Relaxed crystal structures

Na5AuBi2 (P-6m2), relaxed in r2SCAN+rVV10:
{"group": "P-6m2", "cell": {"a": 5.13, "c": 9.67}, "sites": [["Au", "1a", 0, 0, 0], ["Bi", "1c", "1/3", "2/3", 0], ["Na", "1b", 0, 0, 0.5], ["Bi", "1f", "2/3", "1/3", 0.5], ["Na", "2i", "2/3", "1/3", 0.1646], ["Na", "2h", "1/3", "2/3", 0.3363]]}

K2AuBi (P63/mmc), relaxed in r2SCAN+rVV10:
{"group": "P6_3/mmc", "cell": {"a": 5.117, "c": 11.523}, "sites": [["Au", "2b", 0, 0, 0.25], ["K", "4f", "1/3", "2/3", 0.5881], ["Bi", "2c", "1/3", "2/3", 0.25]]}
